Relaxed point defects in Zr4SiN2 (Cmcm)

Each is one defect in a periodic cell, named by the atoms that it adds and removes. Nearby atoms may have rearranged, and its site needn't be the most stable one. Unless it was free, the lattice is the bulk crystal's, which may come from another functional.

Cu in place of one Zr atom (CuN20Si10Zr39), relaxed in r2SCAN:
70
Lattice="-8.5718 -5.4756 0 17.1437 0 0 0 0 11.455" pbc="T T T"
N -1.716 -1.467 0.707
N 1.716 -1.467 0.707
N 5.146 -1.472 0.71
N 8.572 -1.476 0.704
N 11.998 -1.472 0.71
Zr -3.436 -2.935 1.239
Zr 0 -2.927 1.236
Zr 3.436 -2.935 1.239
Zr 6.869 -2.939 1.241
Zr 10.275 -2.939 1.241
Si -5.157 -4.296 2.889
Si -1.714 -4.31 2.861
Si 1.714 -4.31 2.861
Si 5.157 -4.296 2.889
Si 8.572 -4.297 2.905
Zr 1.715 -0.824 2.865
Zr 5.154 -0.838 2.873
Zr 8.572 -0.824 2.866
Zr 11.99 -0.838 2.873
Zr 15.428 -0.824 2.865
Zr -3.436 -2.939 4.48
Zr 0 -2.934 4.475
Zr 3.436 -2.939 4.48
Zr 6.915 -2.937 4.598
Zr 10.229 -2.937 4.598
N -1.711 -1.47 5.01
N 1.711 -1.47 5.01
N 5.175 -1.495 5.04
N 11.969 -1.495 5.04
N 8.572 -1.473 5.064
Zr 3.473 -0.043 5.691
Zr 6.87 -0.002 5.715
Zr 10.273 -0.002 5.715
Zr 13.671 -0.043 5.691
Zr 8.572 -5.461 5.752
N 6.689 -4.111 6.405
N 10.454 -4.111 6.405
N -3.417 -4.025 6.452
N 0 -4.012 6.451
N 3.417 -4.025 6.452
Zr -1.705 -2.558 6.953
Zr 1.705 -2.558 6.953
Zr 5.097 -2.581 6.971
Zr 12.046 -2.581 6.971
Cu 8.572 -1.991 7.137
Zr -6.877 -4.599 8.516
Zr 6.877 -4.599 8.516
Zr -3.409 -4.683 8.598
Zr 0 -4.65 8.598
Zr 3.409 -4.683 8.598
Si 3.41 -1.161 8.585
Si 6.869 -1.215 8.564
Si 10.274 -1.215 8.564
Si 13.734 -1.161 8.585
Si 0 -1.148 8.55
Zr -1.714 -2.541 10.201
Zr 1.714 -2.541 10.201
Zr 5.157 -2.545 10.2
Zr 8.572 -2.545 10.202
Zr 11.987 -2.545 10.2
N -3.433 -4.007 10.733
N 0 -4.009 10.736
N 3.433 -4.007 10.733
N 6.855 -4.002 10.728
N 10.289 -4.002 10.728
Zr 8.572 -5.468 11.437
Zr 3.416 -0.004 11.45
Zr 13.728 -0.004 11.45
Zr 6.855 -0.005 11.451
Zr 10.288 -0.005 11.451

Cu in place of one Si atom (CuN20Si9Zr40), relaxed in r2SCAN:
70
Lattice="-8.5718 -5.4756 0 17.1437 0 0 0 0 11.455" pbc="T T T"
N -1.711 -1.468 0.715
N 1.711 -1.468 0.715
N 5.143 -1.464 0.722
N 12 -1.464 0.722
N 8.572 -1.45 0.707
Zr -3.447 -2.923 1.241
Zr 0 -2.928 1.224
Zr 3.447 -2.923 1.241
Zr 6.887 -2.895 1.228
Zr 10.257 -2.895 1.228
Si -5.204 -4.289 2.864
Si -1.718 -4.267 2.864
Si 1.718 -4.267 2.864
Si 5.204 -4.289 2.864
Cu 8.572 -4.262 2.864
Zr 1.673 -0.837 2.864
Zr 5.128 -0.797 2.864
Zr 8.572 -0.79 2.864
Zr 12.016 -0.797 2.864
Zr 15.47 -0.837 2.864
Zr -3.447 -2.923 4.486
Zr 0 -2.928 4.504
Zr 3.447 -2.923 4.486
Zr 6.887 -2.895 4.5
Zr 10.257 -2.895 4.5
N -1.711 -1.468 5.013
N 1.711 -1.468 5.013
N 5.143 -1.464 5.005
N 12 -1.464 5.005
N 8.572 -1.45 5.021
Zr -1.722 -5.475 5.739
Zr 1.722 -5.475 5.739
Zr 3.406 -0.009 5.73
Zr 13.738 -0.009 5.73
Zr 0 -0.023 5.792
N -3.438 -4.015 6.44
N 0 -4.019 6.448
N 3.438 -4.015 6.44
N 6.86 -4.013 6.433
N 10.283 -4.013 6.433
Zr -1.717 -2.566 6.965
Zr 1.717 -2.566 6.965
Zr 5.145 -2.556 6.963
Zr 8.572 -2.553 6.97
Zr 11.998 -2.556 6.963
Zr -6.861 -4.662 8.591
Zr -3.441 -4.663 8.591
Zr 0 -4.665 8.591
Zr 3.441 -4.663 8.591
Zr 6.861 -4.662 8.591
Si 0 -1.197 8.591
Si 3.424 -1.19 8.591
Si 6.852 -1.18 8.591
Si 10.291 -1.18 8.591
Si 13.72 -1.19 8.591
Zr -1.717 -2.566 10.217
Zr 1.717 -2.566 10.217
Zr 5.145 -2.556 10.22
Zr 8.572 -2.553 10.212
Zr 11.998 -2.556 10.22
N -3.438 -4.015 10.743
N 0 -4.019 10.734
N 3.438 -4.015 10.743
N 6.86 -4.013 10.749
N 10.283 -4.013 10.749
Zr -1.722 -5.475 11.444
Zr 1.722 -5.475 11.444
Zr 0 -0.023 11.39
Zr 3.406 -0.009 11.452
Zr 13.738 -0.009 11.452

Cu in place of one N atom (CuN19Si10Zr40), relaxed in r2SCAN:
70
Lattice="-8.5718 -5.4756 0 17.1437 0 0 0 0 11.455" pbc="T T T"
Zr 0 -0.009 0.007
N -1.71 -1.476 0.709
N 1.71 -1.476 0.709
N 5.114 -1.475 0.712
N 12.03 -1.475 0.712
Cu 8.572 -1.328 0.77
Zr 0 -2.964 1.23
Zr 6.717 -3.005 1.248
Zr 10.427 -3.005 1.248
Zr -3.432 -2.913 1.243
Zr 3.432 -2.913 1.243
Si 8.572 -4.291 2.84
Si -5.123 -4.347 2.901
Si -1.746 -4.254 2.867
Si 1.746 -4.254 2.867
Si 5.123 -4.347 2.901
Zr 1.712 -0.84 2.873
Zr 5.175 -0.824 2.868
Zr 11.969 -0.824 2.868
Zr 15.431 -0.84 2.873
Zr 8.572 -0.705 3.114
Zr 0 -2.952 4.495
Zr 6.862 -2.959 4.497
Zr 10.282 -2.959 4.497
Zr -3.455 -2.922 4.496
Zr 3.455 -2.922 4.496
N -1.713 -1.474 5.014
N 1.713 -1.474 5.014
N 5.152 -1.469 5.017
N 11.992 -1.469 5.017
N 8.572 -1.495 5.1
Zr 0 -0.021 5.73
Zr 3.435 -0.004 5.726
Zr 13.709 -0.004 5.726
Zr 6.834 0 5.769
Zr 10.31 0 5.769
N -3.439 -4.006 6.433
N 3.439 -4.006 6.433
N 6.864 -4.026 6.449
N 10.28 -4.026 6.449
N 0 -3.999 6.456
Zr 8.572 -2.571 6.995
Zr -1.719 -2.545 6.958
Zr 1.719 -2.545 6.958
Zr 5.159 -2.546 6.967
Zr 11.984 -2.546 6.967
Zr -6.844 -4.701 8.576
Zr 6.844 -4.701 8.576
Zr -3.445 -4.637 8.566
Zr 0 -4.638 8.591
Zr 3.445 -4.637 8.566
Si 0 -1.191 8.567
Si 3.445 -1.191 8.567
Si 13.698 -1.191 8.567
Si 6.855 -1.14 8.584
Si 10.288 -1.14 8.584
Zr 8.572 -2.673 10.119
Zr -1.719 -2.522 10.197
Zr 1.719 -2.522 10.197
Zr 5.165 -2.546 10.196
Zr 11.978 -2.546 10.196
N -3.46 -3.968 10.719
N 3.46 -3.968 10.719
N 6.841 -4.03 10.737
N 10.303 -4.03 10.737
N 0 -3.948 10.71
Zr -1.879 -5.389 11.363
Zr 1.879 -5.389 11.363
Zr 3.419 -0.007 11.441
Zr 13.724 -0.007 11.441

One interstitial He atom (HeN20Si10Zr40), relaxed in r2SCAN with the lattice free:
71
Lattice="8.5714 -5.4835 0.0116 17.1429 0 0 0 -0.0242 11.4975" pbc="T T T"
Zr 3.429 -0.012 0.001
N 5.143 -1.476 0.72
N 8.573 -1.479 0.711
N 12 -1.483 0.711
N 15.428 -1.479 0.711
N 18.857 -1.476 0.72
Zr 6.859 -2.948 1.244
Zr 17.142 -2.948 1.244
Zr 20.572 -2.943 1.244
Zr 10.286 -2.952 1.25
Zr 13.715 -2.952 1.25
Si 8.572 -4.306 2.874
Si 12 -4.316 2.871
Si 15.429 -4.306 2.874
Si 18.853 -4.306 2.892
Si 22.291 -4.306 2.892
Zr 1.712 -0.828 2.869
Zr 5.146 -0.828 2.869
Zr 8.57 -0.828 2.854
Zr 12 -0.825 2.853
Zr 15.431 -0.828 2.854
Zr 6.863 -2.919 4.498
Zr 10.29 -2.939 4.506
Zr 13.711 -2.939 4.506
Zr 17.138 -2.919 4.498
Zr 20.572 -2.923 4.486
N 5.149 -1.473 5.036
N 8.57 -1.474 5.026
N 12 -1.507 4.986
N 15.431 -1.474 5.026
N 18.852 -1.473 5.036
Zr 18.777 -5.424 5.584
Zr 22.367 -5.424 5.584
Zr 8.579 -5.469 5.734
Zr 12 -5.494 5.728
Zr 15.422 -5.469 5.734
N 6.857 -4.013 6.468
N 10.296 -4.02 6.473
N 13.705 -4.02 6.473
N 17.144 -4.013 6.468
N 20.572 -3.979 6.472
Zr 5.144 -2.561 6.988
Zr 12 -2.62 7.011
Zr 18.857 -2.561 6.988
Zr 8.582 -2.548 6.994
Zr 15.419 -2.548 6.994
He 12 -0.606 6.986
Zr 10.281 -4.682 8.638
Zr 13.719 -4.682 8.638
Zr 17.152 -4.683 8.619
Zr 23.992 -4.683 8.619
Si 3.429 -1.205 8.641
Si 6.858 -1.202 8.639
Si 17.142 -1.202 8.639
Zr 20.572 -4.658 8.688
Si 10.251 -1.226 8.745
Si 13.75 -1.226 8.745
Zr 5.146 -2.565 10.262
Zr 8.552 -2.59 10.274
Zr 12 -2.577 10.267
Zr 15.449 -2.59 10.274
Zr 18.855 -2.565 10.262
N 6.849 -4.059 10.783
N 10.286 -4.057 10.794
N 13.715 -4.057 10.794
N 17.152 -4.059 10.783
N 20.572 -4.041 10.79
Zr 6.852 -0.039 11.484
Zr 10.27 -0.047 11.479
Zr 13.731 -0.047 11.479
Zr 17.149 -0.039 11.484

One interstitial O atom (N20OSi10Zr40), relaxed in r2SCAN with the lattice free:
71
Lattice="8.5742 -5.5057 0 17.1484 0 0 0 0 11.4677" pbc="T T T"
Zr 12.006 -5.501 0.088
N 5.165 -1.484 0.713
N 8.591 -1.478 0.715
N 12.006 -1.458 0.748
N 15.421 -1.478 0.715
N 18.847 -1.484 0.713
Zr 6.888 -2.953 1.237
Zr 17.124 -2.953 1.237
Zr 20.58 -2.948 1.236
Zr 10.309 -2.951 1.255
Zr 13.702 -2.951 1.255
Si 12.006 -4.373 2.863
Si 8.59 -4.339 2.863
Si 15.422 -4.339 2.863
Si 18.856 -4.3 2.863
Si 22.304 -4.3 2.863
Zr 1.706 -0.853 2.863
Zr 5.157 -0.853 2.863
Zr 8.588 -0.819 2.863
Zr 12.006 -0.79 2.863
Zr 15.424 -0.819 2.863
Zr 6.888 -2.953 4.488
Zr 10.309 -2.951 4.47
Zr 13.702 -2.951 4.47
Zr 17.124 -2.953 4.488
Zr 20.58 -2.948 4.489
N 5.165 -1.484 5.012
N 8.591 -1.478 5.01
N 12.006 -1.458 4.977
N 15.421 -1.478 5.01
N 18.847 -1.484 5.012
Zr 12.006 -5.501 5.637
Zr 18.863 -5.492 5.738
Zr 22.297 -5.492 5.738
Zr 6.87 -0.009 5.726
Zr 17.142 -0.009 5.726
N 10.302 -4.063 6.432
N 13.71 -4.063 6.432
N 6.883 -4.031 6.435
N 17.129 -4.031 6.435
N 20.58 -4.017 6.431
Zr 5.176 -2.554 6.955
Zr 8.647 -2.565 6.969
Zr 15.365 -2.565 6.969
Zr 18.836 -2.554 6.955
Zr 12.006 -2.464 6.975
Zr 10.249 -4.794 8.596
Zr 13.763 -4.794 8.596
Zr 17.107 -4.63 8.596
Zr 20.58 -4.622 8.596
Zr 24.054 -4.63 8.596
O 12.006 -3.75 8.596
Si 3.432 -1.312 8.596
Si 6.935 -1.274 8.596
Si 17.077 -1.274 8.596
Si 10.268 -1.075 8.596
Si 13.744 -1.075 8.596
Zr 5.176 -2.554 10.238
Zr 8.647 -2.565 10.224
Zr 15.365 -2.565 10.224
Zr 18.836 -2.554 10.238
Zr 12.006 -2.464 10.218
N 10.302 -4.063 10.761
N 13.71 -4.063 10.761
N 6.883 -4.031 10.758
N 17.129 -4.031 10.758
N 20.58 -4.017 10.762
Zr 18.863 -5.492 11.454
Zr 22.297 -5.492 11.454
Zr 6.87 -0.009 11.466
Zr 17.142 -0.009 11.466

One interstitial H atom (HN20Si10Zr40), relaxed in r2SCAN with the lattice free:
71
Lattice="8.5648 -5.4855 0 17.1296 0 0 0 0 11.4594" pbc="T T T"
N 5.16 -1.458 0.684
N 8.591 -1.455 0.691
N 11.995 -1.455 0.691
N 15.426 -1.458 0.684
N 18.858 -1.461 0.684
Zr 10.293 -2.958 1.204
Zr 6.881 -2.926 1.211
Zr 13.705 -2.926 1.211
Zr 17.141 -2.925 1.207
Zr 20.575 -2.925 1.207
Si 8.574 -4.326 2.838
Si 12.012 -4.326 2.838
Si 15.412 -4.268 2.838
Si 18.858 -4.281 2.838
Si 22.303 -4.268 2.838
H 10.293 -1.785 2.838
Zr 1.728 -0.824 2.838
Zr 5.167 -0.822 2.838
Zr 8.557 -0.784 2.838
Zr 12.029 -0.784 2.838
Zr 15.419 -0.822 2.838
Zr 10.293 -2.958 4.472
Zr 6.881 -2.926 4.464
Zr 13.705 -2.926 4.464
Zr 17.141 -2.925 4.469
Zr 20.575 -2.925 4.469
N 5.159 -1.458 4.991
N 8.591 -1.455 4.985
N 11.995 -1.455 4.985
N 15.426 -1.458 4.991
N 18.858 -1.461 4.992
Zr 8.581 -5.471 5.697
Zr 12.005 -5.471 5.697
Zr 15.429 -5.468 5.696
Zr 18.858 -5.464 5.722
Zr 22.287 -5.468 5.696
N 6.871 -4.003 6.418
N 10.293 -4.012 6.429
N 13.715 -4.003 6.418
N 17.138 -4.001 6.417
N 20.577 -4.001 6.417
Zr 5.159 -2.534 6.943
Zr 8.584 -2.532 6.944
Zr 12.002 -2.532 6.944
Zr 15.427 -2.534 6.943
Zr 18.858 -2.533 6.943
Zr 10.293 -4.655 8.567
Zr 13.717 -4.65 8.567
Zr 23.998 -4.65 8.567
Zr 17.145 -4.642 8.567
Zr 20.57 -4.642 8.567
Si 3.443 -1.17 8.567
Si 6.871 -1.16 8.567
Si 10.293 -1.154 8.567
Si 13.715 -1.16 8.567
Si 17.143 -1.17 8.567
Zr 5.159 -2.534 10.192
Zr 8.584 -2.532 10.191
Zr 12.002 -2.532 10.191
Zr 15.427 -2.534 10.192
Zr 18.858 -2.533 10.191
N 6.871 -4.003 10.717
N 10.293 -4.012 10.706
N 13.715 -4.003 10.717
N 17.138 -4.001 10.718
N 20.577 -4.001 10.718
Zr 8.581 -5.471 11.438
Zr 12.005 -5.471 11.438
Zr 15.429 -5.468 11.438
Zr 18.858 -5.464 11.412
Zr 22.287 -5.468 11.438

One interstitial F atom (FN20Si10Zr40), relaxed in r2SCAN with the lattice free:
71
Lattice="8.58 -5.5077 0 17.1601 0 0 0 0 11.4597" pbc="T T T"
Zr 12.002 -5.489 0.056
N 5.157 -1.471 0.712
N 8.583 -1.467 0.716
N 15.42 -1.467 0.716
N 18.846 -1.471 0.712
N 12.002 -1.437 0.751
Zr 6.877 -2.941 1.236
Zr 17.126 -2.941 1.236
Zr 20.582 -2.93 1.233
Zr 10.299 -2.945 1.253
Zr 13.704 -2.945 1.253
Si 12.002 -4.36 2.861
Si 8.579 -4.328 2.861
Si 15.424 -4.328 2.861
Si 18.858 -4.288 2.861
Si 22.305 -4.288 2.861
Zr 1.695 -0.837 2.861
Zr 5.148 -0.837 2.861
Zr 8.583 -0.81 2.861
Zr 12.002 -0.782 2.861
Zr 15.421 -0.81 2.861
Zr 6.877 -2.941 4.486
Zr 10.299 -2.945 4.468
Zr 13.704 -2.945 4.468
Zr 17.126 -2.941 4.486
Zr 20.582 -2.93 4.489
N 5.157 -1.471 5.009
N 8.583 -1.467 5.005
N 15.42 -1.467 5.005
N 18.846 -1.471 5.009
N 12.002 -1.437 4.97
Zr 12.002 -5.489 5.665
Zr 15.448 -5.505 5.726
Zr 18.86 -5.479 5.726
Zr 22.303 -5.479 5.726
Zr 25.715 -5.505 5.726
N 6.869 -4.021 6.428
N 17.134 -4.021 6.428
N 20.582 -4 6.429
N 10.315 -4.052 6.455
N 13.688 -4.052 6.455
Zr 12.002 -2.418 6.915
Zr 8.645 -2.559 6.959
Zr 15.358 -2.559 6.959
Zr 5.164 -2.544 6.951
Zr 18.839 -2.544 6.951
Zr 10.161 -4.821 8.59
Zr 13.842 -4.821 8.59
Zr 17.109 -4.623 8.59
Zr 20.582 -4.618 8.59
Zr 24.055 -4.623 8.59
F 12.002 -3.741 8.59
Si 3.421 -1.254 8.59
Si 6.942 -1.288 8.59
Si 17.061 -1.288 8.59
Si 10.274 -1.079 8.59
Si 13.729 -1.079 8.59
Zr 8.645 -2.559 10.222
Zr 15.358 -2.559 10.222
Zr 5.164 -2.544 10.23
Zr 18.839 -2.544 10.23
Zr 12.002 -2.418 10.266
N 10.315 -4.052 10.726
N 13.688 -4.052 10.726
N 6.869 -4.021 10.753
N 17.134 -4.021 10.753
N 20.582 -4 10.752
Zr 15.448 -5.505 11.455
Zr 18.86 -5.479 11.455
Zr 22.303 -5.479 11.455
Zr 25.715 -5.505 11.455

One interstitial Be atom (BeN20Si10Zr40), relaxed in r2SCAN with the lattice free:
71
Lattice="8.6569 -5.4702 -0.0017 17.3137 0 0 0 0.0037 11.4569" pbc="T T T"
Zr 8.731 -5.465 0.009
Zr 15.509 -5.465 0.009
Zr 18.689 -5.445 0.11
Zr 22.864 -5.445 0.11
N 12.12 -1.325 0.604
N 5.182 -1.48 0.722
N 8.578 -1.487 0.743
N 15.662 -1.487 0.743
N 19.058 -1.48 0.722
Zr 20.777 -2.952 1.225
Zr 10.382 -2.919 1.227
Zr 13.858 -2.919 1.227
Zr 6.944 -2.903 1.266
Zr 17.296 -2.903 1.266
Si 12.12 -4.25 2.845
Zr 12.12 -0.818 2.838
Si 8.675 -4.283 2.879
Si 15.565 -4.283 2.879
Si 19.023 -4.314 2.868
Si 22.531 -4.314 2.868
Zr 1.751 -0.815 2.872
Zr 5.176 -0.815 2.872
Zr 8.622 -0.828 2.909
Zr 15.618 -0.828 2.909
Zr 6.924 -2.937 4.496
Zr 10.393 -2.923 4.492
Zr 13.847 -2.923 4.492
Zr 17.316 -2.937 4.496
Zr 20.777 -2.936 4.472
N 5.185 -1.475 5.009
N 8.652 -1.474 5.029
N 12.12 -1.469 4.999
N 15.588 -1.474 5.029
N 19.055 -1.475 5.009
Zr 0.015 -0.006 5.738
Zr 3.463 0.001 5.718
Zr 6.911 -0.006 5.738
Zr 10.388 -0.008 5.729
Zr 13.852 -0.008 5.729
N 6.929 -4.01 6.447
N 10.4 -4.003 6.441
N 13.84 -4.003 6.441
N 17.311 -4.01 6.447
N 20.777 -4 6.412
Zr 5.202 -2.544 6.955
Zr 8.665 -2.547 6.967
Zr 12.12 -2.535 6.974
Zr 15.575 -2.547 6.967
Zr 19.038 -2.544 6.955
Zr 20.777 -4.622 8.53
Zr 10.393 -4.673 8.58
Zr 13.847 -4.673 8.58
Zr 17.286 -4.652 8.58
Zr 24.267 -4.652 8.58
Si 3.463 -1.224 8.614
Si 6.919 -1.197 8.579
Si 10.388 -1.158 8.596
Si 13.852 -1.158 8.596
Si 17.321 -1.197 8.579
Zr 5.214 -2.554 10.219
Zr 12.12 -2.616 10.195
Zr 19.026 -2.554 10.219
Zr 8.646 -2.549 10.215
Zr 15.594 -2.549 10.215
N 6.993 -3.977 10.735
N 10.392 -4.013 10.738
N 13.848 -4.013 10.738
N 17.247 -3.977 10.735
Be 12.12 -0.286 10.726
N 20.777 -4.121 10.762
Zr 3.463 -0.024 11.454

One interstitial S atom (N20SSi10Zr40), relaxed in r2SCAN with the lattice free:
71
Lattice="8.5741 -5.4774 -0.05 17.1483 0 0 0 0.1037 11.6176" pbc="T T T"
Zr 8.536 -5.416 0.042
Zr 11.983 -5.438 -0.043
Zr 15.41 -5.438 -0.043
Zr 18.856 -5.416 0.042
Zr 22.271 -5.334 0.483
N 11.988 -1.46 0.739
N 15.405 -1.46 0.739
N 5.122 -1.431 0.708
N 8.551 -1.439 0.699
N 18.841 -1.439 0.699
Zr 10.273 -2.893 1.211
Zr 13.696 -2.922 1.23
Zr 17.119 -2.893 1.211
Zr 6.828 -2.866 1.273
Zr 20.565 -2.866 1.273
Si 8.54 -4.271 2.84
Si 18.853 -4.271 2.84
Si 11.972 -4.274 2.856
Si 15.421 -4.274 2.856
Zr 1.682 -0.796 2.884
Zr 5.122 -0.789 2.9
Zr 8.563 -0.796 2.884
Zr 11.984 -0.811 2.933
Zr 15.409 -0.811 2.933
Si 22.271 -4.227 2.953
Zr 13.696 -2.958 4.507
Zr 6.844 -2.897 4.54
Zr 10.23 -2.933 4.485
Zr 17.163 -2.933 4.485
Zr 20.549 -2.897 4.539
N 11.968 -1.466 5.043
N 15.425 -1.466 5.043
N 5.122 -1.449 5.07
N 8.558 -1.447 5.052
N 18.835 -1.447 5.052
Zr 3.403 -0.003 5.801
Zr 6.841 -0.003 5.801
Zr 10.244 0.014 5.811
Zr 13.696 0.015 5.777
Zr 17.149 0.014 5.811
N 13.696 -4.037 6.434
N 6.827 -3.99 6.484
N 10.196 -4.022 6.477
N 17.197 -4.022 6.477
N 20.566 -3.99 6.484
Zr 11.852 -2.592 6.915
Zr 15.541 -2.592 6.915
Zr 5.122 -2.485 7.046
Zr 8.522 -2.494 7.029
Zr 18.871 -2.494 7.029
Si 13.696 -1.389 8.075
Zr 20.577 -4.624 8.634
Zr 23.964 -4.624 8.634
Zr 13.696 -4.532 8.631
Si 10.263 -1.142 8.609
Si 17.13 -1.142 8.609
Zr 10.233 -4.58 8.691
Zr 17.16 -4.58 8.691
Si 3.417 -1.09 8.668
Si 6.828 -1.09 8.668
S 13.696 -0.527 9.94
Zr 8.54 -2.436 10.344
Zr 11.98 -2.42 10.299
Zr 15.413 -2.42 10.299
Zr 18.853 -2.436 10.344
Zr 5.122 -2.46 10.37
N 13.696 -3.846 10.824
N 10.245 -3.888 10.852
N 17.148 -3.888 10.852
N 6.854 -3.841 10.909
N 20.539 -3.841 10.909

One interstitial B atom (BN20Si10Zr40), relaxed in r2SCAN with the lattice free:
71
Lattice="8.5629 -5.4796 -0.0523 17.1258 0 0 0 0.109 11.559" pbc="T T T"
N 5.169 -1.538 0.639
N 18.808 -1.538 0.639
N 8.556 -1.498 0.696
N 11.989 -1.544 0.721
N 15.421 -1.498 0.696
Zr 10.353 -3.06 1.234
Zr 13.625 -3.06 1.234
Zr 20.552 -2.954 1.178
Zr 6.858 -2.949 1.197
Zr 17.119 -2.949 1.197
B 11.989 -4.768 1.69
Zr 8.536 -0.794 2.828
Zr 15.441 -0.794 2.828
Zr 1.792 -0.706 2.78
Zr 5.06 -0.706 2.78
Si 18.845 -4.298 2.858
Si 22.259 -4.298 2.858
Si 8.57 -4.233 2.939
Si 15.407 -4.233 2.939
Zr 11.989 -0.842 2.889
Si 11.989 -3.993 3.347
Zr 20.552 -2.855 4.452
Zr 6.803 -2.837 4.472
Zr 17.175 -2.837 4.472
Zr 10.175 -2.754 4.616
Zr 13.802 -2.754 4.616
N 5.118 -1.369 5.012
N 18.86 -1.369 5.012
N 8.481 -1.339 5.035
N 15.496 -1.339 5.035
N 11.989 -1.326 5.091
Zr 8.562 -5.374 5.694
Zr 15.416 -5.374 5.694
Zr 18.839 -5.358 5.718
Zr 22.264 -5.358 5.718
Zr 11.989 -5.385 5.768
N 6.847 -3.909 6.442
N 17.131 -3.909 6.442
N 20.552 -3.908 6.434
N 10.274 -3.902 6.476
N 13.704 -3.902 6.476
Zr 5.126 -2.456 6.978
Zr 18.852 -2.456 6.978
Zr 8.525 -2.437 7.015
Zr 11.989 -2.419 7.021
Zr 15.452 -2.437 7.015
Zr 10.275 -4.566 8.589
Zr 13.703 -4.566 8.589
Zr 17.118 -4.568 8.606
Zr 20.552 -4.586 8.605
Zr 23.986 -4.568 8.606
Si 3.426 -1.11 8.58
Si 6.844 -1.096 8.67
Si 10.264 -1.088 8.654
Si 13.714 -1.088 8.654
Si 17.134 -1.096 8.67
Zr 5.145 -2.516 10.247
Zr 18.833 -2.516 10.247
Zr 8.576 -2.479 10.285
Zr 11.989 -2.452 10.255
Zr 15.402 -2.479 10.285
N 20.552 -3.958 10.787
N 6.843 -3.937 10.789
N 10.281 -3.925 10.752
N 13.697 -3.925 10.752
N 17.135 -3.937 10.789
Zr 3.426 0.022 11.332
Zr 6.858 0.054 11.441
Zr 17.12 0.054 11.441
Zr 10.278 0.048 11.532
Zr 13.7 0.048 11.532

One interstitial Cl atom (ClN20Si10Zr40), relaxed in r2SCAN with the lattice free:
71
Lattice="8.5642 -5.533 0.0026 17.1284 0 0 0 -0.0052 11.5405" pbc="T T T"
N 5.198 -1.513 0.686
N 15.368 -1.513 0.686
N 18.847 -1.479 0.659
N 8.562 -1.41 0.658
N 12.004 -1.41 0.658
Zr 17.108 -2.992 1.193
Zr 20.585 -2.992 1.193
Zr 6.873 -2.94 1.193
Zr 13.692 -2.94 1.193
Zr 10.283 -2.718 1.283
N 10.283 -4.334 2.732
Si 8.496 -4.375 2.838
Si 12.069 -4.375 2.838
Zr 1.718 -0.971 2.838
Si 15.37 -4.305 2.866
Si 18.847 -4.254 2.851
Si 22.324 -4.305 2.866
Zr 5.149 -0.874 2.865
Zr 15.416 -0.874 2.865
Zr 8.556 -0.75 2.865
Zr 12.009 -0.75 2.865
Zr 17.104 -2.975 4.508
Zr 20.59 -2.975 4.508
Zr 6.892 -2.949 4.49
Zr 10.283 -2.903 4.463
Zr 13.673 -2.949 4.49
N 5.16 -1.484 5.018
N 8.592 -1.453 5.022
N 11.974 -1.453 5.022
N 15.405 -1.484 5.018
N 18.847 -1.493 4.99
Zr 15.421 -5.524 5.743
Zr 22.273 -5.524 5.743
Zr 3.478 -0.013 5.728
Zr 17.087 -0.013 5.728
Zr 18.847 -5.498 5.757
N 6.87 -4.033 6.437
N 10.283 -4.011 6.354
N 13.695 -4.033 6.437
N 17.129 -4.027 6.458
N 20.565 -4.027 6.458
Zr 5.171 -2.566 6.975
Zr 15.394 -2.566 6.975
Zr 18.847 -2.55 6.958
Zr 8.574 -2.53 6.985
Zr 11.991 -2.53 6.985
Zr 10.283 -4.764 8.389
Zr 13.694 -4.685 8.595
Zr 17.132 -4.664 8.603
Zr 20.562 -4.664 8.603
Zr 23.999 -4.685 8.595
Si 3.449 -1.205 8.594
Si 17.116 -1.205 8.594
Si 6.839 -1.129 8.574
Si 10.283 -1.148 8.602
Si 13.726 -1.129 8.574
Zr 5.174 -2.57 10.223
Zr 15.392 -2.57 10.223
Zr 8.482 -2.426 10.202
Zr 12.084 -2.426 10.202
Zr 18.847 -2.545 10.251
Cl 10.283 -4.152 10.77
N 6.88 -4.034 10.76
N 13.686 -4.034 10.76
N 17.13 -4.021 10.767
N 20.564 -4.021 10.767
Zr 15.439 -5.523 11.472
Zr 18.847 -5.469 11.451
Zr 22.255 -5.523 11.472
Zr 3.672 -0.127 11.525
Zr 16.893 -0.127 11.525
